Relaxed surfaces of Zr2RhAl3 (R-3m)

Miller indices refer to the conventional cell with roughly a = 5.3 Å, c = 12.4 Å. A slab's termination, or an adsorbate's site, needn't be the most stable one. Unless it was free, the lattice is the bulk crystal's, which may come from another functional.

A (10-11) slab (9 Al, 3 Rh and 6 Zr atoms, net moment 3.7 μB), relaxed in r2SCAN with the first 6 atoms held:
18
Lattice="5.1859 0 0 -2.4547 4.5681 0 0 0 26.3503" pbc="T T F"
Zr -1.067 3.738 11.826
Al 1.504 2.201 12.361
Zr 4.074 0.665 12.897
Al 1.504 0.651 14.524
Rh 0.276 2.935 14.524
Al 2.869 2.935 14.524
Zr 1.485 2.212 7.705
Al 4.021 0.696 7.903
Zr -1.07 3.74 8.604
Al 0.122 1.461 10.195
Rh 2.734 1.466 10.183
Al 1.502 3.769 10.195
Zr 4.15 0.619 16.175
Al -0.906 3.642 16.647
Zr 1.549 2.174 17.345
Rh -2.341 4.5 18.545
Al -1.06 2.183 18.868
Al 0.307 4.468 18.868

A (02-21) slab (30 Al, 10 Rh and 20 Zr atoms, net moment 12.9 μB), relaxed in r2SCAN:
60
Lattice="5.3223 0 0 0 16.9899 0 0 0 26.333" pbc="T T F"
Rh 0 16.914 8.07
Zr 0 4.662 8.544
Al 0 14.508 8.512
Al 1.321 1.989 8.571
Al 4.002 1.989 8.571
Al 2.661 6.211 8.606
Zr 2.661 13.029 8.575
Al 1.343 10.367 8.669
Al 3.979 10.367 8.669
Zr 2.661 16.14 8.92
Zr 0 7.646 9.046
Rh 2.661 3.83 9.671
Rh 0 12.29 9.712
Zr 2.661 8.445 10.633
Zr 0 16.923 10.577
Al 2.661 1.514 10.858
Al 1.347 5.759 10.923
Al 3.975 5.759 10.923
Al 0 9.979 10.922
Al 1.322 14.21 10.917
Al 4 14.21 10.917
Zr 0 3.065 11.176
Zr 2.661 11.504 11.213
Rh 2.661 16.172 11.938
Rh 0 7.669 12.052
Zr 2.661 3.795 12.827
Zr 0 12.284 12.872
Al 1.336 1.086 13.139
Al 3.986 1.086 13.139
Al 0 5.329 13.166
Al 1.336 9.572 13.194
Al 3.986 9.572 13.194
Al 2.661 13.824 13.166
Zr 2.661 6.864 13.506
Zr 0 15.365 13.461
Rh 0 2.989 14.281
Rh 2.661 11.476 14.395
Zr 2.661 16.144 15.12
Zr 0 7.594 15.157
Al 0 0.679 15.411
Al 1.347 4.9 15.41
Al 3.975 4.9 15.41
Al 1.322 13.438 15.416
Al 4 13.438 15.416
Al 2.661 9.144 15.475
Zr 2.661 2.213 15.7
Zr 0 10.726 15.756
Rh 0 15.358 16.621
Rh 2.661 6.828 16.662
Zr 0 3.013 17.287
Zr 2.661 11.509 17.413
Al 1.343 0.291 17.664
Al 3.979 0.291 17.664
Al 2.661 4.447 17.727
Zr 0 5.996 17.789
Al 1.321 8.67 17.762
Al 4.002 8.67 17.762
Al 0 13.14 17.821
Zr 2.661 14.62 17.758
Rh 0 10.735 18.263

A (11-23) slab (30 Al, 10 Rh and 20 Zr atoms, net moment 5.7 μB), relaxed in r2SCAN:
60
Lattice="9.1403 0 0 2.7854 9.9907 0 0 0 26.2221" pbc="T T F"
Al 3.76 5.68 7.7
Zr 8.196 4.21 8.461
Al 6.462 8.69 8.542
Zr 9.6 9.202 8.476
Al 9.13 1.225 8.553
Al 5.11 3.683 8.591
Al 10.511 6.238 8.557
Rh 5.929 6.165 8.732
Rh 4.499 1.028 8.944
Zr 2.121 3.293 8.949
Zr 3.489 8.291 8.957
Al 6.752 1.921 9.722
Al 8.137 6.903 9.732
Zr 2.202 0.535 10.515
Zr 3.553 5.524 10.636
Rh 10.338 7.6 10.827
Al 8.301 0.112 10.858
Al 4.426 2.648 10.918
Rh 8.941 2.604 10.855
Al 9.69 5.093 10.853
Al 5.798 7.558 10.865
Zr 6.644 4.59 11.118
Zr 8.007 9.601 11.121
Al 2.065 3.219 11.98
Al 3.468 8.22 11.992
Zr 8.084 6.856 12.848
Zr 6.677 1.851 12.879
Al 3.639 1.39 13.111
Al 8.902 3.887 13.12
Al 5.031 6.386 13.111
Rh 5.755 8.89 13.059
Al 10.301 8.884 13.103
Rh 4.308 3.882 13.163
Zr 0.6 0.93 13.343
Zr 1.978 5.916 13.374
Al 6.595 4.551 14.231
Al 7.997 9.552 14.242
Zr 2.055 3.171 15.101
Zr 3.419 8.182 15.104
Al 2.851 0.133 15.304
Rh 7.477 0.177 15.367
Al 8.117 2.669 15.364
Al 4.265 5.214 15.357
Rh 8.865 5.172 15.395
Al 9.513 7.678 15.369
Zr 6.51 7.247 15.586
Zr 5.075 2.246 15.707
Al 0.525 0.86 16.5
Al 1.925 5.868 16.49
Rh 2.778 1.753 17.278
Zr 6.574 4.481 17.265
Zr 7.941 9.479 17.273
Rh 4.133 6.606 17.49
Al 4.952 9.089 17.631
Al 7.287 1.555 17.669
Zr 9.603 3.569 17.746
Al 3.601 4.082 17.68
Al 8.692 6.534 17.665
Zr 11.007 8.562 17.761
Al 6.302 7.092 18.522

A (11-20) slab (24 Al, 8 Rh and 16 Zr atoms, net moment 10 μB), relaxed in r2SCAN:
48
Lattice="8.902 0 0 3.182 8.6518 0 0 0 25.6445" pbc="T T F"
Al 2.254 0.083 7.625
Al 9.83 8.569 7.625
Al 7.414 2.168 8.808
Al 4.67 6.484 8.808
Rh 0 0 8.871
Zr 4.454 1.585 8.868
Zr 7.63 7.067 8.868
Zr 1.506 2.555 8.963
Zr 10.578 6.097 8.963
Rh 6.042 4.326 9.241
Al 3.714 4.289 10.009
Al 8.37 4.363 10.009
Al 6.629 0.05 10.229
Al 5.455 8.602 10.229
Zr 8.942 1.615 11.466
Al 3.019 2.156 11.503
Zr 5.975 2.708 11.491
Rh 1.591 4.326 11.477
Zr 6.109 5.944 11.491
Al 9.065 6.496 11.503
Zr 3.142 7.037 11.466
Rh 4.451 0 11.584
Al 3.79 4.339 12.768
Al 8.294 4.313 12.768
Al 2.199 0.013 12.876
Al 9.885 8.639 12.876
Al 7.474 2.17 14.141
Rh 6.042 4.326 14.06
Al 4.61 6.482 14.141
Rh 0 0 14.168
Zr 4.518 1.618 14.153
Zr 1.551 2.711 14.178
Zr 10.533 5.941 14.178
Zr 7.566 7.034 14.153
Al 3.864 4.276 15.416
Al 8.22 4.376 15.416
Al 6.779 0.037 15.636
Al 5.305 8.615 15.636
Rh 4.451 0 16.403
Zr 8.987 1.771 16.682
Zr 3.097 6.881 16.682
Al 3.079 2.158 16.837
Zr 6.039 2.741 16.777
Rh 1.591 4.326 16.774
Zr 6.045 5.911 16.777
Al 9.005 6.494 16.837
Al 8.239 4.243 18.019
Al 3.845 4.409 18.019

A (01-12) slab (18 Al, 6 Rh and 12 Zr atoms, net moment 5.9 μB), relaxed in r2SCAN with the first 14 atoms held:
36
Lattice="7.431 0 0 0.1929 7.4285 0 0 0 26.1388" pbc="T T F"
Zr 3.036 0.697 11.213
Zr 6.848 4.411 11.213
Al 0.289 1.61 12.15
Al 2.195 3.467 12.15
Al 4.101 5.324 12.15
Al 6.007 7.181 12.15
Zr 4.973 2.522 13.087
Zr 1.354 6.236 13.087
Al 2.195 1.56 14.006
Rh 0.386 3.417 14.006
Al 6.007 5.274 14.006
Rh 4.198 7.132 14.006
Zr 6.848 0.598 14.926
Zr 3.229 4.312 14.926
Zr 3.091 4.453 7.773
Al 3.828 1.738 8.442
Al 5.787 3.647 8.442
Al 0.331 5.357 8.464
Al 2.257 7.237 8.462
Zr 1.15 2.568 9.366
Zr 5.024 6.346 9.368
Al 5.817 1.658 10.24
Rh 0.396 7.221 10.233
Rh 4 3.518 10.331
Al 2.194 5.374 10.342
Al 6.065 3.328 15.786
Al 0.522 5.166 15.784
Al 4.096 1.556 15.892
Al 2.344 7.089 15.89
Zr 5.095 6.213 16.774
Zr 1.328 2.454 16.894
Rh 4.29 3.677 17.477
Rh 0.212 6.961 17.464
Al 6.045 1.568 17.79
Al 2.286 5.141 17.785
Zr 6.911 4.35 18.376

A (0001) slab (9 Al, 3 Rh and 6 Zr atoms, net moment 3.3 μB), relaxed in r2SCAN with the first 6 atoms held:
18
Lattice="5.3223 0 0 -2.6611 4.6092 0 0 0 25.9807" pbc="T T F"
Zr 0 3.073 11.677
Rh 0 0 12.215
Zr 2.661 1.536 12.752
Al 0 1.536 14.303
Al -1.331 3.841 14.303
Al 1.331 3.841 14.303
Zr 0 0 7.62
Rh 2.661 1.536 8.093
Zr 0 3.073 8.594
Al 1.332 0.769 10.131
Al 3.991 0.769 10.131
Al 2.661 3.072 10.131
Zr 2.661 1.536 15.85
Rh 0 3.073 16.329
Zr 0 0 17.133
Al -1.33 2.305 18.38
Al 1.33 2.305 18.38
Al 0 4.608 18.38

A (21-31) slab (36 Al, 12 Rh and 24 Zr atoms, net moment 13.2 μB), relaxed in r2SCAN:
72
Lattice="5.1859 0 0 -0.8292 22.9045 0 0 0 25.3531" pbc="T T F"
Al 3.536 5.107 7.68
Zr 0.812 11.62 8.05
Zr 3.768 0.352 8.07
Al -0.052 3.05 8.35
Al 1.992 14.4 8.313
Al 0.991 8.568 8.381
Al 3.167 20.112 8.354
Rh 2.507 2.935 8.555
Rh 4.56 14.406 8.644
Zr 1.058 5.713 9.09
Zr 3.261 17.225 9.061
Al 3.354 12.321 9.197
Al 1.179 0.931 9.277
Zr 3.548 7.458 9.455
Zr 0.538 19.058 9.453
Al 0.701 16.068 9.929
Rh 2.116 10.245 10.032
Rh 4.334 21.734 10.034
Al 4.676 10.116 10.126
Al 1.716 21.647 10.134
Al 3.748 4.481 10.181
Zr 0.715 12.895 10.684
Zr 3.766 1.472 10.774
Al 3.129 19.583 10.94
Al 0.949 8.087 10.977
Zr 3.317 14.781 11.085
Zr 1.163 3.304 11.23
Al 3.374 11.689 11.801
Rh 1.943 17.408 11.755
Al 4.544 17.477 11.766
Al 1.211 0.257 11.856
Al 2.35 5.989 11.866
Rh 4.945 5.962 11.887
Zr 3.526 8.677 12.492
Zr 0.522 20.152 12.458
Al 0.669 15.328 12.589
Al 3.687 3.866 12.764
Zr 0.83 10.518 12.861
Zr 3.005 21.946 12.895
Al 2.007 13.206 13.487
Rh 4.598 13.233 13.467
Al 3.146 18.937 13.497
Al 4.999 1.717 13.587
Rh 2.414 1.786 13.598
Al 0.982 7.506 13.552
Zr 3.194 15.891 14.123
Zr 1.04 4.413 14.268
Al 3.408 11.107 14.376
Al 0.399 22.516 14.413
Zr 0.591 17.722 14.579
Zr 3.642 6.299 14.669
Al -0.319 9.079 15.227
Al 0.609 14.713 15.172
Al 1.811 20.452 15.22
Rh 2.241 8.949 15.321
Rh 4.379 20.365 15.319
Al 3.655 3.126 15.425
Zr 3.819 0.137 15.901
Zr 0.808 11.736 15.898
Al 3.177 18.263 16.076
Al 1.002 6.874 16.157
Zr 1.096 1.969 16.292
Zr 3.299 13.481 16.264
Rh 4.982 4.788 16.709
Rh 1.85 16.26 16.798
Al 2.365 4.794 17.04
Al 3.366 10.626 16.972
Al 4.409 16.144 17.003
Al 0.36 21.987 17
Zr 3.544 7.574 17.304
Zr 0.589 18.843 17.283
Al 0.821 14.087 17.673

A (10-14) slab (24 Al, 8 Rh and 16 Zr atoms, net moment 4.9 μB), relaxed in r2SCAN:
48
Lattice="7.431 0 0 0 10.6445 0 0 0 25.3645" pbc="T T F"
Al 3.863 8.002 7.625
Rh 6.949 0.072 7.81
Al 1.792 9.331 8.745
Zr 4.522 5.393 8.832
Al 1.859 6.673 8.79
Zr 6.417 8.046 8.833
Al 1.782 1.337 8.862
Zr 6.413 2.545 8.887
Al 1.913 3.941 8.916
Zr 4.542 10.617 8.864
Rh 3.735 2.592 9.929
Al 7.314 5.318 9.979
Rh 3.584 8.011 10.201
Al 7.372 10.638 10.215
Al 5.428 1.313 11.438
Zr 0.707 2.695 11.382
Al 5.415 4 11.369
Zr 2.665 5.356 11.365
Al 5.438 6.656 11.396
Zr 0.774 7.959 11.365
Al 5.429 9.308 11.438
Zr 2.632 10.604 11.379
Al 3.486 2.657 12.569
Rh 7.258 5.314 12.605
Al 3.559 7.979 12.795
Rh 7.218 10.636 12.759
Al 1.616 3.985 13.927
Al 1.617 6.636 13.926
Zr 4.38 0.034 14
Al 1.608 1.334 13.969
Zr 6.271 2.637 14
Zr 4.413 5.282 13.985
Zr 6.338 8.017 13.983
Al 1.63 9.322 13.996
Al 7.104 5.316 15.15
Rh 3.461 2.689 15.163
Rh 3.311 7.914 15.436
Al 7.162 10.641 15.385
Al 5.132 9.263 16.449
Zr 2.523 0.071 16.533
Zr 0.628 2.724 16.531
Zr 2.504 5.295 16.501
Al 5.264 6.659 16.503
Zr 0.632 7.868 16.477
Al 5.186 1.351 16.575
Al 5.253 4.009 16.62
Rh 0.096 5.394 17.554
Al 3.182 2.68 17.739

A (12-32) slab (42 Al, 14 Rh and 28 Zr atoms, net moment 14.4 μB), relaxed in r2SCAN:
84
Lattice="8.902 0 0 -3.182 13.7171 0 0 0 26.7492" pbc="T T F"
Al 3.714 12.549 7.597
Al -1.144 12.665 7.63
Zr 5.832 10.636 8.127
Zr 3.008 3.957 8.212
Al 5.94 3.588 8.422
Al -0.129 10.399 8.368
Rh 0.043 0.073 8.584
Zr -0.002 2.993 8.827
Rh 2.928 6.873 8.81
Zr 2.887 10.024 8.816
Al 2.332 1.121 9.044
Al 6.63 1.05 9.096
Al 0.652 7.921 9.122
Al 5.116 7.918 9.074
Zr 1.326 12.758 9.547
Zr 7.327 5.878 9.659
Rh -1.567 8.886 9.904
Rh 4.489 2.105 10.017
Al 1.295 5.448 9.975
Al 4.262 12.372 10.1
Zr 4.445 5.168 10.476
Zr -1.61 12.025 10.485
Al 0.643 9.96 10.849
Al 2.231 3.098 10.888
Al 6.716 3.082 10.862
Al 5.11 9.952 10.899
Zr 2.905 7.892 11.236
Zr 0.065 1.026 11.26
Al 3.033 0.705 11.674
Rh 0.007 4.103 11.705
Al 5.893 7.576 11.685
Rh 2.851 10.96 11.694
Zr 5.994 0.356 12.134
Zr -0.034 7.205 12.096
Al 2.214 5.159 12.547
Al 6.695 5.167 12.543
Al 0.655 12.027 12.527
Al 5.08 12.009 12.566
Zr 4.502 3.112 12.934
Zr -1.54 9.958 12.938
Al 7.472 2.766 13.375
Rh 4.443 6.197 13.355
Al 1.43 9.624 13.375
Rh -1.583 13.052 13.394
Zr 1.54 2.42 13.815
Zr 4.4 9.29 13.811
Al 3.828 0.373 14.202
Al 8.25 0.364 14.206
Al 2.205 7.222 14.222
Al 6.682 7.239 14.183
Zr 0.048 5.175 14.615
Zr 2.894 12.044 14.653
Rh 6.035 1.429 15.045
Al 3.009 4.826 15.075
Rh 0.009 8.289 15.056
Al 5.869 11.673 15.064
Zr 5.977 4.506 15.489
Zr -0.045 11.357 15.513
Al 3.811 2.433 15.861
Al 8.228 2.45 15.887
Al 2.217 9.289 15.901
Al 6.652 9.297 15.851
Zr 1.597 0.364 16.273
Zr 4.47 7.224 16.264
Al -1.402 6.877 16.649
Rh 1.553 3.426 16.732
Al 4.747 0.084 16.775
Rh 4.427 10.363 16.845
Zr 4.435 13.371 17.09
Zr 1.534 6.491 17.202
Al 2.208 11.328 17.627
Al 3.71 4.411 17.705
Al -0.588 4.481 17.653
Al -2.256 11.331 17.675
Zr 6.044 2.539 17.922
Zr -0.027 9.224 17.933
Rh -0.068 12.376 17.939
Rh 5.999 5.458 18.165
Al 0.102 1.944 18.327
Al 2.989 8.849 18.381
Zr 3.034 1.575 18.538
Zr 5.93 8.613 18.623
Al 4.004 6.583 19.12
Al -0.854 6.7 19.152

A (20-25) slab (42 Al, 14 Rh and 28 Zr atoms, net moment 11.7 μB), relaxed in r2SCAN:
84
Lattice="5.3223 0 0 0 22.6995 0 0 0 26.8754" pbc="T T F"
Rh 0 22.399 7.88
Zr 0 4.647 8.036
Zr 2.661 16.057 7.977
Al 1.312 13.472 8.313
Al 4.01 13.472 8.313
Al 2.661 19.206 8.342
Al 1.342 2.034 8.376
Al 3.98 2.034 8.376
Al 0 7.785 8.374
Zr 0 10.6 9.026
Zr 2.661 22.047 8.998
Rh 0 15.487 9.138
Rh 2.661 4.08 9.222
Zr 0 20.259 9.322
Zr 2.661 8.795 9.376
Al 2.661 11.799 9.934
Al 1.335 17.563 10.029
Al 3.987 17.563 10.029
Al 1.326 6.167 10.079
Al 3.996 6.167 10.079
Al 0 0.569 10.154
Zr 0 3.466 10.738
Zr 2.661 14.821 10.666
Rh 2.661 19.577 10.93
Rh 0 8.174 10.964
Zr 0 12.968 10.994
Zr 2.661 1.658 11.124
Al 1.34 10.249 11.687
Al 3.982 10.249 11.687
Al 0 15.96 11.675
Al 2.661 4.609 11.778
Al 1.329 21.636 11.755
Al 3.993 21.636 11.755
Zr 2.661 7.544 12.347
Zr 0 18.915 12.326
Rh 2.661 12.311 12.536
Rh 0 0.984 12.669
Zr 2.661 17.101 12.788
Zr 0 5.767 12.884
Al 0 8.728 13.438
Al 1.329 14.39 13.381
Al 3.994 14.39 13.381
Al 2.661 20.077 13.438
Al 1.329 3.066 13.494
Al 3.994 3.066 13.494
Zr 0 11.688 13.991
Zr 2.661 0.354 14.087
Rh 0 16.471 14.206
Rh 2.661 5.145 14.339
Zr 2.661 9.912 14.528
Zr 0 21.24 14.55
Al 2.661 12.847 15.098
Al 1.329 18.519 15.12
Al 3.993 18.519 15.12
Al 0 1.496 15.2
Al 1.34 7.207 15.188
Al 3.982 7.207 15.188
Zr 2.661 15.798 15.751
Zr 0 4.487 15.881
Rh 0 9.281 15.911
Rh 2.661 20.578 15.945
Zr 0 13.989 16.137
Zr 2.661 2.635 16.209
Al 0 16.887 16.721
Al 1.326 11.288 16.797
Al 3.996 11.288 16.797
Al 1.335 22.592 16.847
Al 3.987 22.592 16.847
Al 2.661 5.656 16.941
Zr 2.661 8.66 17.499
Zr 0 19.896 17.553
Rh 0 1.968 17.737
Rh 2.661 13.376 17.653
Zr 0 6.855 17.849
Zr 2.661 18.108 17.877
Al 0 9.67 18.502
Al 1.342 15.421 18.5
Al 3.98 15.421 18.5
Al 2.661 20.949 18.533
Al 1.312 3.984 18.562
Al 4.01 3.984 18.562
Zr 0 12.809 18.84
Zr 2.661 1.398 18.898
Rh 0 17.756 18.996

A (01-15) slab (30 Al, 10 Rh and 20 Zr atoms, net moment 4.7 μB), relaxed in r2SCAN:
60
Lattice="9.1403 0 0 -3.0991 10.1834 0 0 0 26.0097" pbc="T T F"
Al 2.262 3.469 7.667
Zr 6.443 2.147 8.407
Zr 4.995 6.893 8.422
Al 0.605 1.558 8.611
Al -0.165 4.129 8.605
Rh 4.347 4.094 8.683
Al -0.975 6.711 8.698
Al -1.745 9.176 8.71
Rh 2.509 9.118 8.796
Zr 3.581 1.068 8.884
Zr 2.023 6.196 8.899
Al 4.954 9.851 9.568
Al 6.611 4.795 9.707
Zr 0.507 8.504 10.506
Zr 2.003 3.385 10.555
Rh 1.175 0.379 10.833
Al 5.829 0.404 10.815
Al 5.039 2.926 10.832
Rh -0.314 5.451 10.819
Al 4.265 5.463 10.834
Al 3.51 8.008 10.817
Zr 8.063 2.443 10.979
Zr 6.475 7.541 11.014
Al 3.472 1.042 11.902
Al 1.932 6.167 11.921
Zr 6.491 4.756 12.745
Zr 4.944 9.849 12.692
Al 1.159 1.74 13.024
Rh 5.722 1.747 13
Al 0.383 4.289 13.005
Al -0.394 6.838 12.986
Rh 4.184 6.83 13.01
Al -1.167 9.381 13.005
Zr 3.415 3.822 13.264
Zr 1.863 8.912 13.318
Al 7.974 2.411 14.088
Al 6.434 7.536 14.108
Zr 3.431 1.036 14.996
Zr 1.843 6.135 15.031
Al 6.396 0.57 15.193
Rh 1.079 3.127 15.19
Al 5.64 3.115 15.176
Al 4.867 5.651 15.178
Rh -0.41 8.198 15.177
Al 4.077 8.174 15.195
Zr 0.258 0.074 15.504
Zr -1.237 5.193 15.455
Al 3.295 3.783 16.303
Al 1.853 8.91 16.442
Zr 7.883 2.382 17.111
Zr 6.325 7.51 17.126
Rh 4.298 9.643 17.213
Al 1.74 1.867 17.312
Rh 5.559 4.484 17.327
Al -0.589 9.585 17.299
Al 0.93 4.449 17.405
Al 0.161 7.02 17.399
Zr 4.911 1.684 17.587
Zr 3.463 6.431 17.603
Al -1.496 5.109 18.343
